Relaxed surfaces of Sn11Ba9O30 (P1)

Miller indices refer to the conventional cell with roughly a = 9.2 Å, b = 9.2 Å, c = 8.3 Å, alpha = 90.0°, beta = 90.0°, gamma = 90.0°. A slab's termination, or an adsorbate's site, needn't be the most stable one. Unless it was free, the lattice is the bulk crystal's, which may come from another functional.

A (001) slab (18 Ba, 60 O and 22 Sn atoms), relaxed in r2SCAN with the first 50 atoms held:
100
Lattice="9.2326 0 0 -0.0021 9.2391 0 0 0 30.3278" pbc="T T F"
O 2.753 0.877 12.042
O 0.929 6.489 12.044
O 6.484 8.264 12.044
Ba 9.22 0.032 12.112
Ba 5.537 1.85 12.065
O 8.326 2.804 12.053
Ba 1.843 3.669 12.075
O 4.585 4.648 12.054
Ba 7.367 5.507 12.081
Ba 3.73 7.398 12.086
O 7.316 0.958 14.025
O 0.966 1.915 14.044
Sn 2.752 0.906 14.131
Sn 8.322 2.739 14.143
O 3.704 2.757 14.1
O 6.472 3.715 14.093
O 0.009 4.628 14.146
Sn 4.61 4.61 14.123
Sn 0.915 6.473 14.112
O 5.519 6.473 14.12
O 8.291 7.349 14.086
O 1.884 8.282 14.092
Sn 6.487 8.325 14.131
O 4.612 9.224 14.096
O 2.748 5.529 14.169
O 2.836 0.944 16.186
Ba 5.573 1.83 16.168
O 8.265 2.87 16.187
Ba 1.836 3.624 16.165
O 4.627 4.596 16.185
Ba 7.362 5.518 16.164
O 0.857 6.637 16.198
Ba 3.72 7.392 16.159
O 6.407 8.305 16.188
Sn 0.124 8.819 16.508
O 8.378 7.5 18.121
O 1.715 8.361 18.113
Sn 2.767 0.937 18.243
Sn 8.308 2.738 18.234
Sn 4.628 4.609 18.247
O 9.218 4.628 18.228
O 2.794 5.58 18.202
O 5.592 6.441 18.245
Sn 6.446 8.319 18.246
O 7.341 0.926 18.3
O 0.937 1.876 18.282
O 3.689 2.777 18.263
O 6.463 3.681 18.273
Sn 0.944 6.405 18.282
O 4.57 9.183 18.27
O 2.956 1.001 7.948
O 4.65 4.626 7.925
O 0.843 6.619 7.941
Ba 5.64 1.807 8.011
O 8.261 3.002 7.953
Ba 1.809 3.475 7.984
Ba 7.316 5.482 8.019
Ba 3.768 7.406 8.006
O 6.284 8.285 7.954
Sn 0.164 8.638 8.203
O 8.385 7.532 9.832
O 1.688 8.38 9.808
O 2.802 5.614 9.936
Sn 2.775 0.942 9.961
O 7.303 0.955 10.035
O 0.953 1.918 10.014
Sn 8.306 2.75 9.954
O 3.68 2.794 10.034
O 6.456 3.688 10.043
Sn 4.622 4.61 9.957
O 9.214 4.65 10.015
Sn 0.951 6.397 10.01
O 5.609 6.433 10.02
Sn 6.441 8.327 9.968
O 4.549 9.152 10.076
O 2.749 0.873 20.31
O 8.319 2.776 20.315
O 4.599 4.628 20.317
O 0.923 6.494 20.315
O 6.494 8.268 20.311
Ba 9.226 0.011 20.384
Ba 5.543 1.842 20.355
Ba 1.847 3.666 20.376
Ba 7.371 5.511 20.374
Ba 3.716 7.379 20.387
Sn 2.773 0.905 22.339
O 3.69 2.754 22.346
Sn 8.31 2.764 22.338
O 6.461 3.691 22.35
Sn 4.609 4.606 22.342
Sn 6.47 8.301 22.34
O 4.622 9.224 22.341
O 7.387 0.914 22.351
O 0.926 1.838 22.358
O 0.001 4.614 22.351
O 2.763 5.53 22.362
Sn 0.922 6.459 22.353
O 5.533 6.457 22.358
O 8.312 7.379 22.371
O 1.852 8.3 22.374

A (001) slab (18 Ba, 60 O and 22 Sn atoms), relaxed in r2SCAN with the first 49 atoms held:
100
Lattice="9.2326 0 0 -0.0021 9.2391 0 0 0 30.7133" pbc="T T F"
O 0.966 1.915 12.09
O 3.704 2.757 12.146
O 6.472 3.715 12.139
O 8.291 7.349 12.132
O 1.884 8.282 12.138
O 4.612 9.224 12.142
Sn 2.752 0.906 12.177
Sn 8.322 2.739 12.189
O 0.009 4.628 12.191
Sn 4.61 4.61 12.169
O 2.748 5.529 12.215
Sn 0.915 6.473 12.158
O 5.519 6.473 12.166
Sn 6.487 8.325 12.177
O 2.836 0.944 14.232
Ba 5.573 1.83 14.214
O 8.265 2.87 14.232
Ba 1.836 3.624 14.211
O 4.627 4.596 14.231
Ba 7.362 5.518 14.21
O 0.857 6.637 14.244
Ba 3.72 7.392 14.205
O 6.407 8.305 14.234
Sn 0.124 8.819 14.554
O 2.794 5.58 16.248
O 8.378 7.5 16.167
O 1.715 8.361 16.159
Sn 2.767 0.937 16.289
O 7.341 0.926 16.346
O 0.937 1.876 16.328
Sn 8.308 2.738 16.28
O 3.689 2.777 16.309
O 6.463 3.681 16.319
Sn 4.628 4.609 16.293
O 9.218 4.628 16.274
Sn 0.944 6.405 16.328
O 5.592 6.441 16.291
Sn 6.446 8.319 16.292
O 4.57 9.183 16.316
O 2.755 0.868 18.347
O 0.93 6.48 18.349
O 6.485 8.256 18.348
Ba 9.221 0.023 18.417
Ba 5.538 1.841 18.37
O 8.327 2.795 18.358
Ba 1.844 3.661 18.38
O 4.586 4.639 18.359
Ba 7.368 5.498 18.385
Ba 3.731 7.389 18.39
O 2.771 5.546 8.044
Sn 2.77 0.919 8.083
O 7.392 0.92 8.075
O 0.922 1.842 8.073
O 3.685 2.77 8.059
Sn 8.308 2.769 8.09
O 6.456 3.689 8.068
Sn 4.612 4.617 8.078
O 9.23 4.617 8.057
Sn 0.924 6.465 8.076
O 5.545 6.46 8.061
O 8.313 7.39 8.065
O 1.843 8.313 8.064
Sn 6.466 8.311 8.084
O 4.618 9.233 8.059
Ba 1.843 3.688 10.044
Ba 7.382 5.531 10.05
Ba 3.704 7.394 10.043
Ba 0.001 0.005 10.067
O 2.776 0.908 10.103
Ba 5.535 1.842 10.056
O 8.312 2.786 10.112
O 4.592 4.631 10.105
O 0.933 6.454 10.1
O 6.465 8.301 10.105
O 7.312 0.96 12.118
O 4.556 9.151 20.332
O 7.307 0.944 20.387
O 0.956 1.901 20.404
O 3.681 2.781 20.381
O 6.462 3.689 20.373
Sn 4.621 4.598 20.449
O 9.22 4.642 20.392
Sn 0.953 6.385 20.407
O 5.599 6.431 20.388
Sn 6.443 8.317 20.448
Sn 2.783 0.932 20.451
Sn 8.307 2.744 20.46
O 2.801 5.603 20.474
O 8.387 7.515 20.587
O 1.697 8.362 20.601
Sn 0.18 8.613 22.246
Ba 5.642 1.791 22.408
Ba 1.804 3.45 22.442
Ba 7.31 5.466 22.404
Ba 3.778 7.394 22.419
O 2.963 0.983 22.463
O 8.268 3.002 22.458
O 4.656 4.618 22.482
O 0.854 6.593 22.475
O 6.27 8.269 22.459
